Relaxed point defects in Cd4Al6O13 (Iba2)

Each is one defect in a periodic cell, named by the atoms that it adds and removes. Nearby atoms may have rearranged, and its site needn't be the most stable one. Unless it was free, the lattice is the bulk crystal's, which may come from another functional.

Cd in place of one O atom (Al24Cd17O51, charge +4), loosely relaxed in r2SCAN:
92
Lattice="0 0 -10.2198 -10.5243 0 0 -5.2622 9.0387 -2.555" pbc="T T T"
O -13.386 8.417 -12.24
O -9.673 8.227 -11.935
Cd -5.506 6.807 -11.743
O -10.834 3.774 -11.281
O -8.182 4.488 -11.35
O -5.692 4.745 -10.982
Al -14.331 8.511 -10.528
O -14.387 6.755 -10.276
Al -9.49 3.914 -10.24
Al -4.209 0.915 -10.071
Cd -1.795 2.838 -10.079
Al -4.031 4.687 -10.058
Cd -11.726 6.102 -10.099
Al -9.399 8.184 -10.124
O -8.817 2.257 -9.97
Cd -6.573 2.855 -9.981
O -7.532 8.384 -9.881
O -2.33 0.712 -9.798
O -4.169 2.687 -9.828
Cd -7.247 5.926 -9.802
O -9.404 6.453 -9.785
O -11.399 8.241 -9.379
O -6.045 0.813 -9.334
O -10.383 0.159 -9.06
O -15.746 9.018 -9.128
O -12.997 4.736 -8.974
O -10.273 4.218 -8.683
O -5.147 4.867 -8.542
Al -6.627 8.337 -8.215
Al -1.315 0.672 -8.12
O -1.522 2.357 -7.69
O -6.883 6.656 -7.703
Cd -3.978 2.929 -7.559
Al -11.82 4.398 -7.553
Al -11.675 8.14 -7.553
Al -6.353 0.935 -7.52
Cd -9.166 2.74 -7.471
Cd -9.323 6.127 -7.501
Cd -3.696 6.237 -7.525
O -6.396 2.753 -7.441
Al -6.419 4.705 -7.288
O -11.652 6.369 -7.316
O -13.505 8.34 -7.157
O -8.161 0.723 -7.094
O -4.468 0.84 -6.841
O -9.741 8.262 -6.832
O -5.275 9.008 -6.588
O -8.085 4.55 -6.54
O -2.874 4.408 -6.415
O -10.701 4.181 -6.105
O -5.497 4.852 -5.84
Al -9.22 0.591 -5.414
Al -14.531 8.383 -5.412
Cd -12.147 2.799 -5.186
Cd -11.745 6.071 -5.059
Al -4.199 0.9 -5.016
O -9.035 2.295 -5.03
Cd -6.598 2.844 -5.05
Al -9.249 4.35 -4.983
O -14.261 6.705 -5.001
Al -9.453 8.132 -5.025
O -2.343 0.608 -4.876
Al -3.996 4.684 -4.88
Cd -6.86 6.203 -4.851
O -7.623 8.496 -4.883
O -9.304 6.362 -4.836
O -4.205 2.656 -4.717
O -6.178 0.804 -4.248
O -11.372 8.158 -4.233
O -15.771 9.014 -3.963
O -12.936 4.606 -3.905
O -7.712 4.298 -3.795
O -10.323 4.277 -3.502
Al -1.467 0.659 -3.27
O -5.09 4.928 -3.262
Al -6.841 8.632 -3.274
O -1.621 2.298 -2.814
Cd -9.125 2.633 -2.673
Cd -13.771 6.275 -2.69
O -7.162 7.008 -2.741
Cd -4.008 2.857 -2.453
Al -11.851 4.136 -2.5
Al -6.419 0.814 -2.41
Cd -9.277 6.053 -2.442
Al -11.538 8.139 -2.368
Al -6.6 4.282 -2.345
O -6.392 2.546 -2.101
O -11.573 6.371 -2.081
O -8.253 0.637 -2.044
O -4.458 0.769 -1.665
O -2.906 4.385 -1.326
Al -9.178 0.603 -0.311

Cd in place of one O atom (Al24Cd17O51, charge -2), loosely relaxed in r2SCAN:
92
Lattice="0 0 -10.2198 -10.5243 0 0 -5.2622 9.0387 -2.555" pbc="T T T"
O -13.504 8.378 -12.43
O -9.761 8.191 -11.928
O -5.52 8.467 -11.623
O -8.06 4.793 -11.498
O -5.445 4.839 -11.212
O -10.631 4.372 -11.141
Al -14.496 8.365 -10.7
Cd -1.793 2.7 -10.32
O -14.17 6.683 -10.283
Cd -6.631 6.384 -10.218
Al -4.211 0.872 -10.121
Cd -6.81 2.909 -10.123
Al -3.992 4.662 -10.112
Cd -11.813 6.112 -10.079
Al -9.386 8.256 -10.112
Al -9.184 4.847 -10.041
O -4.185 2.629 -9.881
O -2.419 0.479 -9.766
O -9.389 6.572 -9.791
Cd -9.826 2.241 -9.736
O -7.568 8.453 -9.749
O -6.113 0.784 -9.401
O -11.31 8.251 -9.394
O -15.759 9.031 -9.204
O -12.958 4.56 -8.99
O -7.633 4.698 -9.001
O -10.304 4.439 -8.614
O -5.039 4.904 -8.637
Al -1.318 0.665 -8.166
Al -6.579 8.46 -8.111
Cd -14.099 6.177 -7.654
Al -6.412 0.883 -7.59
Cd -4.031 2.958 -7.594
Al -11.795 4.198 -7.562
Al -6.515 4.877 -7.556
O -6.74 6.815 -7.566
Al -11.65 8.181 -7.603
O -1.653 2.273 -7.494
Cd -8.84 2.881 -7.48
Cd -9.268 6.16 -7.461
O -6.398 2.632 -7.352
O -13.497 8.37 -7.358
O -11.66 6.457 -7.296
O -8.165 0.478 -7.246
O -4.419 0.862 -6.826
O -9.652 8.276 -6.81
O -2.795 4.376 -6.43
O -8.037 4.678 -6.395
O -10.688 4.184 -6.07
O -5.448 4.808 -6.078
Al -14.468 8.275 -5.728
Al -9.153 0.633 -5.641
O -14.195 6.633 -5.276
O -8.949 2.3 -5.197
Cd -6.495 2.942 -5.065
Cd -11.749 6.091 -5.064
Al -4.129 0.913 -5.015
Cd -12.094 2.82 -5.046
Al -9.208 4.267 -4.959
Al -3.951 4.73 -5.019
Cd -6.797 6.224 -5.039
Al -9.362 8.159 -4.998
O -4.127 2.657 -4.752
O -9.336 6.401 -4.809
O -2.306 0.657 -4.683
O -7.558 8.46 -4.689
O -6.088 0.811 -4.317
O -11.257 8.194 -4.232
O -10.52 0.043 -4.118
O -5.173 8.703 -4.141
O -12.944 4.677 -3.868
O -7.709 4.278 -3.837
O -10.306 4.244 -3.498
O -5.054 4.867 -3.534
Al -1.324 0.641 -3.023
Al -6.566 8.325 -2.959
O -6.912 6.622 -2.77
O -1.507 2.334 -2.638
Cd -9.263 6.132 -2.551
Al -6.315 0.864 -2.487
Cd -4.056 2.958 -2.5
Al -6.568 4.723 -2.451
Cd -3.688 6.192 -2.469
O -8.071 0.353 -2.366
Al -11.78 4.381 -2.423
Al -11.62 8.112 -2.432
Cd -9.062 2.843 -2.276
O -6.385 2.604 -2.175
O -11.727 6.379 -2.18
O -4.418 0.825 -1.745
O -2.813 4.332 -1.322
Al -8.997 0.443 -0.863

Cd in place of one O atom (Al24Cd17O51, charge +3, atomic moments summing to 0.7 μB), loosely relaxed in r2SCAN:
92
Lattice="0 0 -10.2198 -10.5243 0 0 -5.2622 9.0387 -2.555" pbc="T T T"
O -13.413 8.398 -12.327
O -9.663 8.207 -11.973
O -8.25 4.489 -11.446
O -10.909 3.937 -11.228
Cd -5.94 6.969 -11.058
O -5.677 4.807 -11.009
Al -14.278 8.521 -10.65
Al -9.509 3.863 -10.269
O -14.369 6.804 -10.267
Al -9.324 8.186 -10.169
Al -4.21 0.903 -10.094
O -8.904 2.202 -10.124
Cd -1.821 2.811 -10.143
Al -4.037 4.668 -10.061
Cd -11.696 6.096 -10.116
Cd -6.597 2.85 -9.994
O -7.47 8.382 -9.91
O -2.327 0.681 -9.802
O -4.18 2.665 -9.829
O -9.428 6.507 -9.75
Cd -7.493 5.488 -9.488
O -11.444 8.257 -9.37
O -6.06 0.784 -9.343
O -10.411 0.115 -9.126
O -12.969 4.727 -8.992
O -10.244 4.191 -8.68
O -5.068 4.829 -8.518
Al -6.582 8.369 -8.178
Al -1.267 0.724 -8.106
O -1.545 2.39 -7.717
O -6.797 6.705 -7.657
Al -11.81 4.364 -7.56
Cd -3.669 6.232 -7.56
Al -11.671 8.15 -7.561
Al -6.334 0.911 -7.518
Cd -9.059 2.799 -7.489
Cd -3.941 2.912 -7.541
Cd -9.349 6.129 -7.444
O -6.332 2.697 -7.334
Al -6.384 4.618 -7.302
O -11.65 6.381 -7.304
O -8.175 0.744 -7.175
O -13.509 8.356 -7.214
O -4.408 0.785 -6.859
O -9.725 8.264 -6.827
O -10.516 0.085 -6.615
O -5.263 9.03 -6.635
O -8.053 4.586 -6.5
O -2.836 4.416 -6.405
O -10.683 4.177 -6.108
O -5.464 4.843 -5.865
Al -9.207 0.623 -5.477
Al -14.501 8.376 -5.509
Cd -12.121 2.826 -5.109
Al -4.142 0.875 -5.032
O -8.988 2.307 -5.049
Cd -6.531 2.874 -4.99
Al -9.241 4.352 -4.974
Cd -11.79 6.091 -5.044
O -14.277 6.719 -5.026
Al -9.459 8.142 -5.016
Al -3.975 4.705 -4.896
Cd -6.848 6.225 -4.934
O -2.309 0.612 -4.824
O -4.149 2.624 -4.765
O -9.338 6.369 -4.823
O -7.631 8.477 -4.823
O -11.357 8.176 -4.256
O -6.169 0.802 -4.241
O -12.958 4.659 -3.878
O -7.703 4.35 -3.824
O -10.328 4.239 -3.5
O -5.061 4.805 -3.33
Al -1.406 0.658 -3.169
Al -6.785 8.551 -3.215
O -1.621 2.319 -2.754
Cd -9.032 2.662 -2.679
O -6.978 6.897 -2.716
Cd -14.066 6.24 -2.556
Cd -4.006 2.86 -2.494
Al -11.869 4.246 -2.484
Cd -9.269 6.058 -2.471
Al -6.407 0.846 -2.415
Al -6.577 4.399 -2.366
Al -11.577 8.105 -2.413
O -8.246 0.603 -2.101
O -6.44 2.591 -2.113
O -11.631 6.351 -2.129
O -4.474 0.798 -1.688
O -0.038 0.029 -1.509
O -2.952 4.388 -1.321
Al -9.208 0.56 -0.42

Cd in place of one O atom (Al24Cd17O51, charge -1, atomic moments summing to 0.6 μB), loosely relaxed in r2SCAN:
92
Lattice="0 0 -10.2198 -10.5243 0 0 -5.2622 9.0387 -2.555" pbc="T T T"
O -13.504 8.357 -12.428
O -9.762 8.204 -11.911
O -5.53 8.451 -11.619
O -8.061 4.854 -11.492
O -5.446 4.873 -11.211
O -10.642 4.346 -11.115
Al -14.512 8.359 -10.697
Cd -1.839 2.712 -10.314
O -14.164 6.688 -10.255
Cd -6.652 6.377 -10.181
Al -4.204 0.859 -10.127
Cd -6.619 2.959 -10.149
Al -3.98 4.725 -10.115
Cd -11.814 6.126 -10.087
Al -9.4 8.245 -10.098
Al -9.19 4.844 -10.045
O -4.192 2.621 -9.879
O -2.406 0.494 -9.787
Cd -9.905 2.258 -9.756
O -7.587 8.451 -9.753
O -9.409 6.553 -9.739
O -6.137 0.791 -9.421
O -11.34 8.264 -9.407
O -15.773 9.023 -9.202
O -12.942 4.57 -8.993
O -7.657 4.555 -9.011
O -10.264 4.34 -8.596
O -5.043 4.886 -8.641
Al -1.324 0.654 -8.159
Al -6.595 8.451 -8.112
Al -6.427 0.888 -7.603
Cd -4.028 2.954 -7.589
Al -11.799 4.186 -7.555
Al -6.526 4.826 -7.562
Cd -14.11 6.178 -7.647
O -6.768 6.775 -7.65
Al -11.648 8.18 -7.609
O -1.66 2.271 -7.493
O -6.422 2.638 -7.355
Cd -8.857 2.875 -7.442
Cd -9.288 6.147 -7.445
O -13.492 8.369 -7.359
O -8.2 0.522 -7.272
O -11.65 6.448 -7.321
O -4.434 0.863 -6.826
O -9.653 8.275 -6.82
O -2.802 4.386 -6.436
O -8.042 4.683 -6.392
O -10.696 4.19 -6.059
O -5.451 4.811 -6.084
Al -14.452 8.291 -5.719
Al -9.172 0.625 -5.63
O -14.207 6.647 -5.252
O -8.96 2.295 -5.189
Cd -6.491 2.94 -5.057
Cd -11.753 6.094 -5.074
Cd -6.805 6.221 -5.056
Al -4.128 0.915 -5.016
Cd -12.096 2.815 -5.043
Al -3.951 4.729 -5.019
Al -9.355 8.158 -5.011
Al -9.213 4.267 -4.947
O -4.123 2.66 -4.76
O -9.346 6.397 -4.813
O -2.301 0.661 -4.676
O -7.547 8.441 -4.704
O -6.086 0.814 -4.319
O -11.261 8.193 -4.236
O -10.523 0.013 -4.115
O -5.181 8.8 -4.127
O -12.929 4.667 -3.874
O -7.701 4.279 -3.834
O -10.291 4.222 -3.48
O -5.043 4.858 -3.532
Al -1.31 0.641 -3.009
Al -6.559 8.331 -2.967
O -6.902 6.629 -2.801
O -1.504 2.328 -2.596
Cd -9.265 6.151 -2.568
Al -6.302 0.863 -2.49
Cd -4.043 2.958 -2.515
Al -6.557 4.767 -2.463
Cd -3.675 6.199 -2.494
O -8.069 0.384 -2.363
Al -11.769 4.367 -2.421
Al -11.62 8.107 -2.436
Cd -8.979 2.872 -2.263
O -6.37 2.607 -2.176
O -11.694 6.37 -2.174
O -4.405 0.821 -1.75
O -2.825 4.354 -1.329
Al -8.963 0.457 -0.839

Cd in place of one Al atom (Al23Cd17O52, charge -1), loosely relaxed in r2SCAN:
92
Lattice="0 0 -10.2198 -10.5243 0 0 -5.2622 9.0387 -2.555" pbc="T T T"
O -13.439 8.476 -12.285
O -9.979 8.512 -11.78
O -5.365 8.909 -11.698
O -10.77 4.19 -11.152
O -5.465 4.891 -11.191
Al -14.536 8.397 -10.627
O -6.162 0.946 -10.425
Al -4.193 0.946 -10.263
O -14.201 6.731 -10.303
Cd -6.494 3.091 -10.165
Cd -11.762 6.098 -10.196
Cd -6.891 6.24 -10.218
O -9.075 2.305 -10.148
Cd -12.136 2.813 -10.103
Al -9.256 4.285 -10.126
Al -3.97 4.811 -10.094
O -9.336 6.378 -10.067
Al -9.489 8.162 -10.02
O -2.378 0.58 -9.838
O -4.127 2.656 -9.841
O -7.62 8.364 -9.804
O -11.241 8.045 -9.241
O -5.363 8.98 -9.103
O -7.723 4.448 -9.012
O -12.961 4.699 -8.965
O -5.069 4.987 -8.654
O -10.325 4.28 -8.612
Al -1.416 0.592 -8.116
Al -6.718 8.374 -8.111
Cd -6.405 0.848 -7.888
O -1.522 2.293 -7.772
Cd -9.261 6.086 -7.66
O -6.915 6.721 -7.651
Cd -8.992 2.829 -7.594
Cd -4.031 2.912 -7.577
Al -6.543 4.762 -7.553
Al -11.809 4.368 -7.529
Cd -3.671 6.216 -7.529
Al -11.609 8.113 -7.47
O -6.324 2.889 -7.369
O -8.46 0.67 -7.194
O -11.659 6.351 -7.19
O -13.466 8.383 -7.23
O -9.62 8.168 -6.858
O -4.287 0.798 -6.704
O -2.832 4.334 -6.417
O -8.124 4.618 -6.443
O -10.722 4.084 -6.052
O -5.42 4.982 -6.081
Al -9.26 0.599 -5.496
Al -14.384 8.396 -5.518
Cd -6.527 2.845 -5.098
Cd -1.612 2.764 -5.065
O -14.113 6.735 -5.065
Al -9.368 8.083 -5.059
O -8.973 2.266 -5.019
Al -9.218 4.306 -4.981
Al -3.975 4.738 -4.977
Cd -11.717 6.004 -4.969
Cd -6.851 6.196 -5.021
Al -4.185 0.894 -4.922
O -4.168 2.672 -4.729
O -9.313 6.343 -4.727
O -7.503 8.339 -4.692
O -2.299 0.645 -4.625
O -11.247 8.133 -4.436
O -6.042 0.771 -4.192
O -10.473 -0.001 -4.003
O -15.736 8.989 -4.006
O -7.644 4.347 -3.922
O -12.945 4.564 -3.853
O -10.297 4.204 -3.484
O -5.046 4.978 -3.51
Al -1.302 0.603 -2.964
Al -6.591 8.365 -2.963
Cd -8.886 2.757 -2.592
Al -11.642 8.17 -2.63
O -1.48 2.276 -2.527
Cd -4.013 2.995 -2.5
Al -6.54 4.676 -2.466
Cd -14.127 6.244 -2.483
O -6.957 6.707 -2.513
Al -11.795 4.196 -2.432
Cd -9.298 6.096 -2.412
Al -6.263 0.929 -2.261
O -6.301 2.717 -2.308
O -11.645 6.44 -2.276
O -8.165 0.638 -2.095
O -4.272 0.784 -1.874
O -8.108 4.507 -1.365
O -2.828 4.381 -1.306
Al -9.129 0.66 -0.451

Al in place of one O atom (Al25Cd16O51, charge +1), loosely relaxed in r2SCAN:
92
Lattice="0 0 -10.2198 -10.5243 0 0 -5.2622 9.0387 -2.555" pbc="T T T"
O -10.063 8.613 -11.859
O -15.607 8.873 -11.608
O -5.342 5.026 -11.383
O -10.665 3.976 -11.216
Cd -5.888 3.109 -10.541
Al -14.335 8.472 -10.398
Cd -6.85 6.182 -10.256
Al -3.902 0.859 -10.189
Al -3.858 5.033 -10.193
Cd -11.637 6.008 -10.154
Al -9.394 8.149 -10.156
Cd -12.08 2.825 -10.05
Al -9.213 4.25 -10.126
O -9.183 6.368 -10.134
O -14.074 6.821 -10.031
O -9.172 2.101 -9.86
O -2.222 0.397 -9.766
O -3.811 2.528 -9.794
O -7.506 8.334 -9.798
O -7.715 0.048 -9.318
O -11.193 8.027 -9.33
Al -7.513 2.002 -9.208
O -7.706 3.989 -9.052
O -15.726 8.946 -9.056
O -12.969 4.724 -8.98
O -5.168 4.884 -8.835
O -10.337 4.494 -8.656
Al -1.237 0.491 -8.138
Al -6.616 8.333 -8.112
O -6.38 2.2 -7.871
O -11.773 2.196 -7.796
Cd -4.054 2.948 -7.656
Al -6.639 4.633 -7.691
Cd -3.764 6.271 -7.664
O -6.911 6.634 -7.669
Cd -9.275 6.175 -7.553
Al -11.849 4.569 -7.533
Al -11.635 8.156 -7.465
Cd -9.524 2.779 -7.363
O -11.7 6.42 -7.194
O -8.168 0.62 -6.862
Al -6.29 0.762 -6.924
O -4.28 0.779 -6.9
O -13.378 8.496 -6.938
O -9.888 8.383 -6.73
O -2.848 4.364 -6.502
O -8.156 4.507 -6.538
O -5.53 4.34 -6.289
O -10.779 4.185 -6.087
O -4.219 6.609 -5.495
Al -14.504 8.36 -5.406
Al -9.2 0.614 -5.304
Cd -6.6 6.155 -5.268
O -6.082 0.928 -5.164
Al -4.144 0.914 -5.093
Al -4.041 4.544 -5.112
Cd -12.114 2.809 -5.045
Al -9.304 4.475 -5.003
Cd -11.84 6.147 -4.956
Al -9.462 8.173 -4.992
O -9.087 2.33 -4.945
Cd -6.712 2.976 -4.936
O -9.548 6.417 -4.884
O -3.968 2.629 -4.799
O -7.587 8.272 -4.763
O -2.335 0.519 -4.69
O -11.397 8.31 -4.163
O -10.516 0.003 -3.996
O -7.786 4.657 -3.973
O -13.029 4.704 -3.915
O -5.178 4.851 -3.724
O -10.379 4.273 -3.533
Al -6.681 8.235 -3.121
Al -1.389 0.612 -3.01
Cd -3.775 6.445 -2.817
O -1.586 2.317 -2.688
O -6.313 2.543 -2.727
Cd -9.118 2.737 -2.562
Cd -3.959 2.98 -2.586
Al -6.588 4.796 -2.585
Cd -9.241 6.023 -2.472
O -6.99 6.672 -2.475
Al -11.839 4.322 -2.446
Al -11.674 8.034 -2.395
O -11.489 6.325 -2.155
O -8.334 0.663 -1.915
Al -6.51 1.056 -1.811
O -4.293 0.808 -1.699
O -0.118 0.023 -1.463
O -8.027 4.383 -1.375
O -2.806 4.441 -1.345
Al -9.276 0.375 -0.273

Al in place of one O atom (Al25Cd16O51, charge +3), loosely relaxed in r2SCAN:
92
Lattice="0 0 -10.2198 -10.5243 0 0 -5.2622 9.0387 -2.555" pbc="T T T"
O -13.333 8.391 -12.357
O -10.094 8.656 -11.866
O -5.195 8.84 -11.734
O -5.358 4.797 -11.308
O -10.634 3.94 -11.191
Al -14.353 8.387 -10.609
Cd -6.112 2.93 -10.489
O -14.132 6.694 -10.36
Al -3.954 0.956 -10.187
Cd -11.674 6.013 -10.205
Cd -6.801 6.133 -10.245
Al -9.397 8.124 -10.176
Al -9.21 4.236 -10.093
Al -3.888 4.833 -10.123
O -9.201 6.347 -10.136
Cd -12.066 2.866 -9.971
O -7.483 8.314 -9.857
O -2.268 0.464 -9.831
O -9.102 2.104 -9.779
O -3.885 2.641 -9.771
O -11.208 8.045 -9.38
O -15.578 8.843 -9.122
O -7.709 4.036 -8.949
O -12.972 4.793 -8.929
O -5.15 4.991 -8.756
Al -7.614 2.188 -8.749
O -10.348 4.445 -8.625
Al -1.311 0.488 -8.236
Al -6.604 8.324 -8.207
O -1.323 2.143 -7.744
O -6.946 6.671 -7.703
O -8.012 0.748 -7.556
O -6.259 2.486 -7.579
Cd -3.978 2.979 -7.584
Al -6.595 4.73 -7.606
Cd -9.251 6.189 -7.597
Cd -3.788 6.271 -7.568
Al -11.835 4.683 -7.503
Al -11.606 8.168 -7.53
Cd -9.705 2.768 -7.256
O -11.607 6.462 -7.194
O -13.408 8.423 -7.117
Al -6.185 0.818 -6.979
O -4.261 0.764 -6.92
O -9.863 8.433 -6.726
O -5.251 8.965 -6.57
O -2.828 4.423 -6.459
O -8.144 4.574 -6.48
O -5.479 4.727 -6.167
O -10.798 4.258 -6.03
Al -14.451 8.38 -5.419
Al -9.293 0.543 -5.283
O -6.134 0.926 -5.204
O -14.239 6.677 -5.197
Al -4.129 0.928 -5.107
O -9.059 2.236 -5.123
Cd -12.146 2.82 -5.067
Cd -6.785 6.211 -5.149
Cd -6.597 3.034 -5.022
Al -9.28 4.542 -4.99
Al -3.98 4.718 -5.029
Al -9.443 8.183 -4.989
Cd -11.83 6.135 -4.936
O -2.295 0.541 -4.769
O -4.037 2.664 -4.828
O -9.456 6.432 -4.796
O -7.561 8.329 -4.726
O -11.36 8.265 -4.238
O -5.217 8.871 -4.033
O -7.754 4.534 -3.917
O -12.983 4.646 -3.841
O -5.114 4.997 -3.629
O -10.31 4.206 -3.522
Al -1.408 0.58 -3.088
Al -6.592 8.259 -3.048
O -1.53 2.26 -2.704
O -6.285 2.568 -2.714
Cd -8.953 2.76 -2.649
Cd -3.944 2.957 -2.591
Al -6.548 4.744 -2.537
Cd -3.645 6.169 -2.477
O -6.96 6.661 -2.463
Al -11.608 8.001 -2.469
Al -11.77 4.181 -2.436
Cd -9.219 5.988 -2.417
O -11.491 6.293 -2.206
O -8.269 0.703 -2.012
Al -6.419 0.999 -1.923
O -4.353 0.835 -1.7
O -2.746 4.32 -1.298
O -7.994 4.361 -1.306
Al -9.236 0.52 -0.35

Al in place of one O atom (Al25Cd16O51, charge +5), loosely relaxed in r2SCAN:
92
Lattice="0 0 -10.2198 -10.5243 0 0 -5.2622 9.0387 -2.555" pbc="T T T"
O -13.495 8.315 -12.382
O -9.784 8.183 -11.907
O -8.225 4.673 -11.517
O -5.5 4.782 -11.193
Al -14.441 8.469 -10.663
Cd -2.045 2.699 -10.47
O -9.135 2.151 -10.405
O -14.351 6.755 -10.328
Cd -6.523 2.936 -10.152
Al -3.983 4.807 -10.16
Cd -11.885 6.25 -10.153
Al -4.284 0.834 -10.103
Cd -6.486 6.373 -10.098
Al -9.455 8.175 -10.089
Al -8.955 4.766 -9.942
O -2.382 0.508 -9.801
O -4.185 2.594 -9.849
O -7.611 8.339 -9.767
O -9.508 6.429 -9.741
O -6.164 0.796 -9.423
O -11.377 8.296 -9.415
O -12.866 4.615 -9.154
O -5.285 9.03 -9.209
O -10.419 0.328 -9.14
Al -10.32 2.227 -9.145
O -10.264 3.992 -8.974
O -7.583 4.46 -8.923
O -4.995 4.924 -8.661
Al -1.444 0.491 -8.145
O -11.759 2.245 -8.06
Al -6.568 8.476 -8.048
Al -11.773 4.429 -7.662
O -6.722 6.785 -7.689
Al -6.398 0.925 -7.597
Cd -4.11 2.974 -7.613
Cd -3.655 6.216 -7.595
Al -11.648 8.182 -7.604
Al -6.458 4.887 -7.539
Cd -9.166 6.284 -7.467
O -11.604 6.375 -7.438
O -8.237 0.706 -7.268
O -6.403 2.662 -7.298
Cd -8.68 2.993 -7.266
O -13.491 8.375 -7.327
O -4.381 0.846 -6.854
O -9.684 8.304 -6.846
O -2.742 4.279 -6.562
O -8.013 4.85 -6.362
O -10.591 4.147 -6.249
O -5.396 4.827 -6.11
Al -14.45 8.352 -5.669
Al -9.206 0.656 -5.561
Cd -12.028 2.843 -5.164
O -14.211 6.683 -5.239
O -8.957 2.326 -5.063
Cd -11.84 6.187 -5.147
Al -4.152 0.954 -5.026
Cd -6.518 2.974 -4.983
Al -3.966 4.66 -5.048
Cd -6.687 6.23 -5.019
Al -9.461 8.175 -5.025
Al -9.259 4.494 -4.935
O -4.157 2.699 -4.772
O -9.514 6.407 -4.788
O -7.616 8.378 -4.772
O -2.28 0.762 -4.687
O -6.136 0.823 -4.289
O -11.386 8.226 -4.25
O -10.529 0.046 -4.094
O -5.315 8.894 -4.079
O -12.963 4.655 -4.041
O -7.731 4.488 -3.85
O -5.101 4.88 -3.547
O -10.365 4.212 -3.435
Al -6.763 8.349 -3.14
Al -1.327 0.675 -2.989
Cd -8.924 2.789 -2.582
Al -11.962 4.41 -2.638
Cd -3.816 6.276 -2.564
Al -6.423 0.871 -2.471
Cd -4.192 2.958 -2.521
Cd -9.251 6.164 -2.534
O -6.799 6.75 -2.486
O -1.439 2.352 -2.401
Al -6.606 4.776 -2.424
Al -11.649 8.07 -2.441
O -8.255 0.562 -2.215
O -6.524 2.628 -2.197
O -11.626 6.271 -2.146
O -4.453 0.826 -1.725
O -2.856 4.42 -1.439
Al -9.145 0.448 -0.619

Al in place of one O atom (Al25Cd16O51, charge -1), loosely relaxed in r2SCAN:
92
Lattice="0 0 -10.2198 -10.5243 0 0 -5.2622 9.0387 -2.555" pbc="T T T"
O -13.545 8.424 -12.405
O -9.842 8.119 -11.865
O -5.507 8.638 -11.646
O -8.005 4.938 -11.52
O -5.413 4.812 -11.217
O -10.49 4.28 -11.136
Al -14.515 8.376 -10.711
Cd -2.033 2.519 -10.41
O -14.2 6.685 -10.328
Cd -6.485 6.398 -10.204
Al -4.304 0.806 -10.063
Cd -6.659 2.973 -10.112
Al -3.952 4.733 -10.113
Al -9.054 4.945 -10.076
Cd -11.806 6.125 -10.062
Al -9.411 8.225 -10.066
Al -10.211 2.755 -9.987
O -4.23 2.581 -9.819
O -2.52 0.378 -9.679
O -7.568 8.333 -9.712
O -9.509 6.556 -9.642
O -6.151 0.761 -9.435
O -11.331 8.307 -9.37
O -5.237 8.933 -9.166
O -12.933 4.573 -8.999
O -7.595 4.702 -9.025
O -10.26 4.165 -8.725
O -5.027 4.972 -8.64
Al -1.421 0.588 -8.127
Al -6.568 8.416 -8.045
Cd -8.794 2.749 -7.675
Al -6.464 0.853 -7.621
Cd -4.079 2.966 -7.569
Al -11.806 4.093 -7.597
Cd -14.057 6.196 -7.604
Al -11.626 8.22 -7.565
O -1.573 2.219 -7.508
Al -6.517 4.898 -7.543
O -6.773 6.787 -7.469
O -6.393 2.587 -7.393
Cd -9.31 6.112 -7.383
O -11.622 6.475 -7.335
O -13.463 8.392 -7.283
O -8.215 0.489 -7.242
O -4.328 0.846 -6.822
O -9.646 8.303 -6.82
O -8.047 4.574 -6.462
O -2.787 4.339 -6.45
O -10.684 4.211 -6.142
O -5.447 4.76 -6.079
Al -9.186 0.596 -5.587
Al -14.433 8.319 -5.609
O -9.006 2.288 -5.235
O -14.234 6.636 -5.245
Cd -6.502 2.912 -5.095
Cd -11.727 6.066 -5.099
Cd -6.79 6.229 -5.058
Al -4.069 0.918 -5.017
Cd -12.054 2.821 -5.047
Al -9.198 4.199 -5.029
Al -3.945 4.699 -5.019
Al -9.344 8.19 -5.01
O -9.237 6.426 -4.883
O -4.106 2.656 -4.76
O -2.263 0.655 -4.67
O -7.553 8.529 -4.658
O -6.093 0.842 -4.26
O -11.232 8.13 -4.225
O -10.483 0.026 -4.082
O -5.18 8.859 -4.105
O -7.705 4.267 -3.855
O -12.943 4.685 -3.887
O -10.309 4.317 -3.552
O -5.041 4.834 -3.535
Al -1.259 0.669 -2.982
Al -6.571 8.374 -2.97
O -6.81 6.654 -2.809
O -1.484 2.378 -2.692
Cd -9.233 6.164 -2.649
Cd -4.076 2.957 -2.516
Al -6.543 4.751 -2.471
Cd -3.672 6.21 -2.526
Al -6.319 0.866 -2.436
Cd -8.998 2.838 -2.407
Al -11.775 4.358 -2.443
Al -11.683 8.065 -2.441
O -8.052 0.381 -2.21
O -6.412 2.617 -2.122
O -11.761 6.33 -2.122
O -4.458 0.828 -1.699
O -2.798 4.312 -1.319
Al -9.058 0.668 -0.721
